Relaxed structures: TiN(001) on Ti2N(111) (anti-rutile structure)

The metal film is strained to fit the substrate, and the learned potential PET-MAD placed it. DFT then relaxed the substrate's upper half and the film's two nearest planes, with the rest of the film rigid.

The substrate's slab alone (24 N and 48 Ti atoms), relaxed in r2SCAN+rVV10:
72
Lattice="-4.199 5.5568 0 -8.9312 -11.1137 0 0 0 26.6792" pbc="T T F"
N -11.805 -4.554 5.5
N -6.029 -4.554 5.5
N -4.451 1.003 5.5
Ti -10.179 -3.347 5.557
Ti -4.403 -3.347 5.557
Ti -2.825 2.21 5.557
Ti -8.835 -8.5 5.78
Ti -10.615 -6.19 5.756
Ti -7.257 -2.943 5.78
Ti -9.037 -0.633 5.756
Ti -3.261 -0.633 5.756
Ti -5.68 2.614 5.78
Ti -7.666 -5.766 5.913
Ti -6.088 -0.209 5.913
Ti -0.312 -0.209 5.913
N -10.508 -7.935 6.795
N -8.931 -2.378 6.795
N -3.154 -2.378 6.795
Ti -11.745 -4.508 7.737
Ti -5.968 -4.508 7.737
Ti -4.391 1.049 7.737
Ti -6.383 -7.397 7.915
N -7.636 -5.763 7.95
Ti -8.859 -4.095 7.94
Ti -4.805 -1.84 7.915
N -6.059 -0.206 7.95
N -0.282 -0.206 7.95
Ti -7.281 1.461 7.94
Ti -1.505 1.461 7.94
Ti -3.228 3.717 7.915
Ti -9.287 -6.981 8.15
Ti -7.709 -1.424 8.15
Ti -1.933 -1.424 8.15
N -10.509 -3.576 9.091
N -4.732 -3.576 9.091
N -3.155 1.981 9.091
Ti -7.51 -5.765 10.008
Ti -5.933 -0.208 10.008
Ti -4.355 5.349 10.008
Ti -8.014 -8.626 10.158
N -9.19 -6.94 10.229
Ti -6.436 -3.069 10.158
N -7.613 -1.383 10.229
N -1.836 -1.383 10.229
Ti -4.859 2.488 10.158
Ti -10.396 -5.244 10.333
Ti -4.62 -5.245 10.333
Ti -3.042 0.312 10.333
Ti -10.91 -8.099 10.402
Ti -9.333 -2.542 10.402
Ti -3.556 -2.542 10.402
N -12.214 -4.685 11.376
N -6.438 -4.685 11.376
N -4.86 0.871 11.376
Ti -9.83 -9.826 12.313
Ti -9.119 -7.018 12.278
Ti -8.252 -4.269 12.313
Ti -7.542 -1.461 12.278
Ti -1.765 -1.461 12.278
Ti -6.675 1.288 12.313
Ti -11.817 -6.333 12.496
Ti -6.041 -6.333 12.496
Ti -4.463 -0.776 12.496
N -10.831 -8.084 12.611
Ti -10.966 -3.609 12.594
Ti -5.19 -3.609 12.594
N -9.253 -2.527 12.611
N -3.477 -2.527 12.611
Ti -3.613 1.948 12.594
N -9.987 -5.319 12.673
N -8.409 0.238 12.673
N -2.633 0.238 12.673

The strained film alone (44 N and 44 Ti atoms), relaxed in r2SCAN+rVV10:
88
Lattice="-4.199 5.5568 0 -8.9312 -11.1137 0 0 0 26.6792" pbc="T T F"
N -10.091 -8.074 14.924
N -6.128 -7.064 14.924
N -8.849 -5.548 14.924
N -4.886 -4.538 14.924
N -11.569 -4.033 14.924
N -7.606 -3.023 14.924
N -3.644 -2.012 14.924
N -6.364 -0.497 14.924
N -2.402 0.514 14.924
N -5.122 2.029 14.924
N -3.88 4.555 14.924
Ti -9.351 -10.095 15.081
Ti -8.109 -7.569 15.081
Ti -10.83 -6.054 15.081
Ti -6.867 -5.043 15.081
Ti -9.588 -3.528 15.081
Ti -5.625 -2.517 15.081
Ti -1.662 -1.507 15.081
Ti -8.346 -1.002 15.081
Ti -4.383 0.008 15.081
Ti -7.103 1.524 15.081
Ti -3.141 2.534 15.081
N -9.351 -10.095 17.079
Ti -10.09 -8.074 17.095
N -8.109 -7.569 17.079
Ti -6.128 -7.064 17.095
N -10.83 -6.054 17.079
Ti -8.848 -5.548 17.095
N -6.867 -5.043 17.079
Ti -4.886 -4.538 17.095
Ti -11.569 -4.033 17.095
N -9.588 -3.528 17.079
Ti -7.606 -3.023 17.095
N -5.625 -2.518 17.079
Ti -3.644 -2.012 17.095
N -1.662 -1.507 17.079
N -8.345 -1.002 17.079
Ti -6.364 -0.497 17.095
N -4.383 0.008 17.079
Ti -2.401 0.514 17.095
N -7.103 1.524 17.079
Ti -5.122 2.029 17.095
N -3.141 2.534 17.079
Ti -3.88 4.555 17.095
Ti -9.352 -10.095 19.211
N -10.091 -8.074 19.211
Ti -8.109 -7.569 19.211
N -6.128 -7.064 19.211
Ti -10.83 -6.054 19.211
N -8.849 -5.548 19.211
Ti -6.867 -5.043 19.211
N -4.886 -4.538 19.211
N -11.569 -4.033 19.211
Ti -9.588 -3.528 19.211
N -7.607 -3.023 19.211
Ti -5.625 -2.517 19.211
N -3.644 -2.012 19.211
Ti -1.662 -1.507 19.211
Ti -8.346 -1.002 19.211
N -6.364 -0.497 19.211
Ti -4.383 0.008 19.211
N -2.402 0.514 19.211
Ti -7.103 1.524 19.211
N -5.122 2.029 19.211
Ti -3.141 2.534 19.211
N -3.88 4.555 19.211
N -9.352 -10.095 21.324
Ti -10.091 -8.074 21.324
N -8.109 -7.569 21.324
Ti -6.128 -7.064 21.324
N -10.83 -6.054 21.324
Ti -8.849 -5.548 21.324
N -6.867 -5.043 21.324
Ti -4.886 -4.538 21.324
Ti -11.569 -4.033 21.324
N -9.588 -3.528 21.324
Ti -7.606 -3.023 21.324
N -5.625 -2.517 21.324
Ti -3.644 -2.012 21.324
N -1.662 -1.507 21.324
N -8.346 -1.002 21.324
Ti -6.364 -0.497 21.324
N -4.383 0.008 21.324
Ti -2.402 0.514 21.324
N -7.103 1.524 21.324
Ti -5.122 2.029 21.324
N -3.141 2.534 21.324
Ti -3.88 4.555 21.324
